Relaxed point defects in Cu4TiSe4 (I-42m)

Each is one defect in a periodic cell, named by the atoms that it adds and removes. Nearby atoms may have rearranged, and its site needn't be the most stable one. Unless it was free, the lattice is the bulk crystal's, which may come from another functional.

Ti in place of one Se atom (Cu24Se23Ti7, charge -1, atomic moments summing to 0.9 μB), relaxed in r2SCAN+rVV10:
54
Lattice="2.7966 -8.3897 -5.5808 2.7966 8.3897 -5.5808 8.3897 -2.7966 5.5808" pbc="T T T"
Se 4.073 -4.239 -7.02
Se 6.971 -1.411 -6.979
Se 4.212 1.373 -6.961
Cu 5.564 -2.832 -5.641
Ti 8.397 -2.79 -5.591
Cu 2.814 -0.035 -5.611
Cu 11.207 -2.882 -5.527
Cu 8.32 -0.021 -5.531
Cu 5.556 2.767 -5.521
Ti 8.355 2.774 -5.516
Ti 5.379 -5.766 -5.379
Se 4.181 -1.441 -4.179
Se 9.79 -1.413 -4.177
Se 6.984 -4.198 -4.128
Se 12.7 -4.106 -4.078
Se 6.945 1.367 -4.11
Se 4.149 4.169 -4.127
Cu 4.029 -7.094 -3.946
Cu 11.159 -5.474 -2.869
Cu 8.353 -8.393 -2.78
Cu 2.777 -2.849 -2.788
Cu 5.595 -0.129 -2.763
Cu 2.723 2.74 -2.798
Cu 8.377 2.763 -2.769
Cu 5.474 -5.701 -2.732
Cu 8.432 -2.75 -2.748
Cu 11.17 -0.054 -2.722
Cu 5.566 5.542 -2.73
Se 9.701 -9.84 -1.43
Se 9.749 -4.232 -1.381
Se 1.397 -1.476 -1.389
Se 4.145 1.315 -1.403
Se 9.764 1.373 -1.366
Se 6.984 4.146 -1.361
Se 6.932 -7.024 -1.35
Se 4.162 -4.238 -1.347
Se 6.966 -1.458 -1.343
Cu 8.335 -5.622 0.038
Ti 11.121 -5.637 0.047
Cu 8.359 -0.017 0.026
Ti 11.169 -0.035 0.014
Cu 5.549 2.761 -0.02
Cu 11.097 -8.498 0.123
Cu 5.541 -2.837 0.054
Ti 5.562 -0.053 0.069
Cu 11.138 2.792 0.058
Cu 2.683 -0.031 0.166
Se 9.717 -7.025 1.432
Se 6.969 -4.207 1.449
Se 9.763 -1.467 1.384
Se 4.156 -1.441 1.443
Se 6.966 1.394 1.424
Cu 8.382 -2.843 2.838
Ti 8.394 -2.786 5.544

Ti in place of one Se atom (Cu24Se23Ti7, charge -3, atomic moments summing to 0.8 μB), loosely relaxed in r2SCAN+rVV10:
54
Lattice="2.7966 -8.3897 -5.5808 2.7966 8.3897 -5.5808 8.3897 -2.7966 5.5808" pbc="T T T"
Se 4.195 1.394 -7.008
Se 4.102 -4.304 -6.937
Se 6.897 -1.394 -6.923
Ti 2.967 -8.321 -5.557
Cu 5.551 -2.882 -5.593
Cu 11.247 -2.851 -5.56
Ti 8.382 -2.786 -5.578
Cu 5.561 2.805 -5.603
Ti 8.392 2.767 -5.561
Cu 8.328 -0.026 -5.532
Ti 5.347 -6.217 -5.369
Cu 2.759 -5.708 -5.385
Se 6.972 -4.235 -4.172
Se 4.162 -1.416 -4.22
Se 9.786 -1.413 -4.168
Se 6.95 1.403 -4.168
Se 4.128 4.198 -4.206
Se 12.686 -4.134 -4.142
Cu 3.802 -7.073 -3.604
Cu 8.445 -8.427 -2.752
Cu 5.584 -5.757 -2.781
Cu 11.218 -5.521 -2.84
Cu 2.793 -2.803 -2.805
Cu 8.342 -2.729 -2.754
Cu 5.596 -0.086 -2.815
Cu 11.157 -0.008 -2.761
Cu 2.684 2.774 -2.849
Cu 8.368 2.805 -2.809
Cu 5.436 5.6 -2.732
Se 4.302 1.537 -1.637
Se 9.784 -9.84 -1.405
Se 6.975 -7.068 -1.352
Se 4.224 -4.261 -1.438
Se 9.753 -4.219 -1.441
Se 1.477 -1.443 -1.372
Se 6.891 -1.406 -1.357
Se 9.724 1.379 -1.398
Se 6.992 4.206 -1.401
Cu 11.167 -2.803 -0.063
Cu 5.581 2.812 -0.069
Cu 8.362 -5.627 -0.026
Ti 11.126 -5.619 -0.008
Cu 5.592 -2.858 0.002
Cu 8.267 0.01 0.002
Ti 11.142 -0.015 -0.025
Cu 11.141 2.826 -0.047
Ti 5.265 0.034 0.075
Cu 2.629 -0.196 0.937
Se 9.715 -1.438 1.339
Se 9.748 -6.989 1.416
Se 7.026 -4.218 1.408
Se 6.9 1.409 1.399
Se 4.341 -1.653 1.622
Cu 8.4 -2.879 2.864

Ti in place of one Cu atom (Cu23Se24Ti7, charge +3), relaxed in r2SCAN+rVV10:
54
Lattice="2.7966 -8.3897 -5.5808 2.7966 8.3897 -5.5808 8.3897 -2.7966 5.5808" pbc="T T T"
Ti 5.599 -0.007 -8.222
Se 4.175 -4.229 -6.972
Se 7.057 -1.467 -6.983
Se 4.155 1.461 -6.983
Cu 5.579 -2.837 -5.578
Cu 11.223 -2.728 -5.565
Cu 8.412 0.006 -5.557
Ti 8.382 2.796 -5.579
Cu 2.868 5.617 -5.613
Ti 8.435 -2.858 -5.516
Cu 5.609 2.816 -5.537
Se 4.149 -7.019 -4.153
Se 6.98 -4.208 -4.175
Se 12.633 -4.176 -4.158
Se 4.209 -1.395 -4.189
Se 9.784 -1.397 -4.155
Se 6.995 1.388 -4.16
Se 4.198 4.209 -4.166
Cu 8.373 -8.35 -2.836
Cu 5.606 -5.584 -2.767
Cu 11.165 -5.625 -2.759
Cu 2.822 -2.825 -2.84
Cu 8.376 -2.8 -2.785
Cu 5.58 -0.006 -2.761
Cu 11.118 0.082 -2.792
Cu 2.795 2.794 -2.8
Cu 8.39 2.807 -2.812
Cu 5.707 5.507 -2.775
Se 9.768 -9.772 -1.459
Se 1.424 -1.402 -1.467
Se 6.988 -6.999 -1.397
Se 4.183 -4.199 -1.406
Se 9.784 -4.196 -1.403
Se 6.982 -1.407 -1.404
Se 4.157 1.383 -1.397
Se 9.766 1.445 -1.364
Se 7.045 4.162 -1.323
Cu 11.128 -8.4 -0.011
Cu 8.382 -5.587 -0.012
Ti 11.182 -5.589 -0.002
Cu 5.584 -2.799 -0.022
Cu 11.179 -2.807 0.003
Cu 2.785 -0.054 0.001
Ti 5.592 -0.002 -0.005
Cu 8.363 -0.004 -0.02
Ti 11.134 0.053 0.042
Cu 5.557 2.763 -0.01
Se 9.772 -6.992 1.387
Se 6.98 -4.189 1.39
Se 4.198 -1.411 1.4
Se 9.788 -1.389 1.381
Se 6.998 1.417 1.389
Cu 8.379 -2.793 2.737
Ti 8.396 -2.792 5.414

Ti in place of one Cu atom (Cu23Se24Ti7, charge +2, atomic moments summing to 0.8 μB), relaxed in r2SCAN+rVV10:
54
Lattice="2.7966 -8.3897 -5.5808 2.7966 8.3897 -5.5808 8.3897 -2.7966 5.5808" pbc="T T T"
Ti 5.597 -0.003 -8.29
Se 4.184 -4.217 -6.975
Se 7.061 -1.467 -6.986
Se 4.142 1.467 -6.988
Cu 5.587 -2.83 -5.58
Cu 11.198 -2.754 -5.584
Cu 8.413 0.007 -5.564
Cu 5.606 2.813 -5.552
Cu 2.861 5.604 -5.61
Ti 8.439 -2.854 -5.531
Se 4.2 -6.968 -4.193
Se 6.992 -4.208 -4.182
Se 12.581 -4.219 -4.191
Se 4.206 -1.391 -4.189
Se 9.789 -1.395 -4.162
Se 6.993 1.389 -4.169
Se 4.198 4.2 -4.167
Cu 8.381 -8.377 -2.819
Cu 5.61 -5.578 -2.76
Cu 11.158 -5.634 -2.752
Cu 2.808 -2.795 -2.821
Cu 8.379 -2.794 -2.794
Cu 5.584 -0.006 -2.762
Cu 11.114 0.086 -2.787
Cu 2.792 2.786 -2.805
Cu 8.396 2.806 -2.822
Cu 5.692 5.505 -2.774
Se 9.777 -9.783 -1.427
Se 6.994 -6.994 -1.397
Se 4.185 -4.193 -1.405
Se 9.782 -4.2 -1.406
Se 1.412 -1.387 -1.433
Se 6.978 -1.413 -1.405
Se 4.172 1.388 -1.404
Se 9.755 1.444 -1.362
Se 7.035 4.149 -1.341
Cu 11.134 -8.375 -0.019
Ti 5.59 -5.589 0.001
Cu 8.385 -5.588 -0.006
Ti 11.184 -5.588 0.003
Cu 5.585 -2.803 -0.014
Cu 11.175 -2.805 -0.006
Cu 2.811 -0.041 -0.005
Ti 5.585 -0.009 0
Cu 8.359 -0.013 -0.021
Ti 11.131 0.051 0.036
Cu 5.571 2.761 -0.007
Se 9.777 -6.982 1.401
Se 6.991 -4.183 1.394
Se 4.197 -1.416 1.407
Se 9.783 -1.399 1.383
Se 6.99 1.399 1.396
Cu 8.382 -2.789 2.78
Ti 8.393 -2.791 5.506
